Relaxed surfaces of TePtBi (P213)

Miller indices refer to the conventional cell with roughly a = 6.8 Å. A slab's termination, or an adsorbate's site, needn't be the most stable one. Unless it was free, the lattice is the bulk crystal's, which may come from another functional.

A (100) slab with H added as an adsorbate (8 Bi, 1 H, 8 Pt and 8 Te atoms), relaxed in RPBE with the first 12 atoms held:
25
Lattice="6.8218 0 0 0 6.8218 0 0 0 26.478" pbc="T T F"
Te 2.527 2.348 6.03
Bi 1.075 5.661 6.001
Pt 3.434 6.749 7.016
Pt 0.208 3.256 7.131
Te 6.047 0.724 7.594
Bi 4.339 4.179 7.644
Bi 2.502 1.053 9.419
Te 0.905 4.44 9.487
Pt 6.79 0.114 10.271
Pt 3.392 3.603 10.326
Bi 5.95 2.678 11.151
Te 4.262 6.125 11.159
Te 2.556 2.69 12.815
Bi 0.899 6.054 12.806
Pt 3.441 0.177 13.664
Pt 0.047 3.508 13.735
Te 5.954 0.955 14.506
Bi 4.334 4.445 14.528
Bi 2.546 0.903 16.311
Te 0.824 4.238 16.354
Pt 6.727 0.054 16.992
Pt 3.434 3.463 16.986
Te 4.28 5.886 17.932
Bi 5.837 2.496 18.061
H 0.455 6.605 18.46

A (100) slab with CO added as an adsorbate (8 Bi, 1 C, 1 O, 8 Pt and 8 Te atoms), relaxed in RPBE with the first 12 atoms held:
26
Lattice="6.8218 0 0 0 6.8218 0 0 0 26.478" pbc="T T F"
Te 2.527 2.348 6.03
Bi 1.075 5.661 6.001
Pt 3.434 6.749 7.016
Pt 0.208 3.256 7.131
Te 6.047 0.724 7.594
Bi 4.339 4.179 7.644
Bi 2.502 1.053 9.419
Te 0.905 4.44 9.487
Pt 6.79 0.114 10.271
Pt 3.392 3.603 10.326
Bi 5.95 2.678 11.151
Te 4.262 6.125 11.159
Te 2.557 2.713 12.811
Bi 0.891 6.094 12.827
Pt 3.459 0.2 13.658
Pt 0.042 3.54 13.726
Bi 4.32 4.47 14.513
Te 5.961 0.998 14.634
Bi 2.558 0.978 16.251
Te 0.758 4.295 16.341
Pt 3.316 3.558 16.967
Pt 6.697 0.141 17.155
Te 4.116 5.948 18.029
Bi 5.675 2.706 18.077
C 0.503 6.767 18.932
O 0.814 6.637 20.039

A (100) slab (8 Bi, 8 Pt and 8 Te atoms), relaxed in RPBE with the first 12 atoms held:
24
Lattice="6.8218 0 0 0 6.8218 0 0 0 26.478" pbc="T T F"
Te 2.527 2.348 6.03
Bi 1.075 5.661 6.001
Pt 3.434 6.749 7.016
Pt 0.208 3.256 7.131
Te 6.047 0.724 7.594
Bi 4.339 4.179 7.644
Bi 2.502 1.053 9.419
Te 0.905 4.44 9.487
Pt 6.79 0.114 10.271
Pt 3.392 3.603 10.326
Bi 5.95 2.678 11.151
Te 4.262 6.125 11.159
Te 2.568 2.708 12.821
Bi 0.871 6.082 12.829
Pt 3.432 0.181 13.65
Pt 0.038 3.514 13.704
Te 5.917 1.018 14.497
Bi 4.331 4.453 14.567
Bi 2.491 0.744 16.332
Te 0.783 4.108 16.384
Pt 6.628 6.645 16.846
Pt 3.399 3.309 16.965
Te 4.304 5.735 17.94
Bi 5.76 2.223 17.99
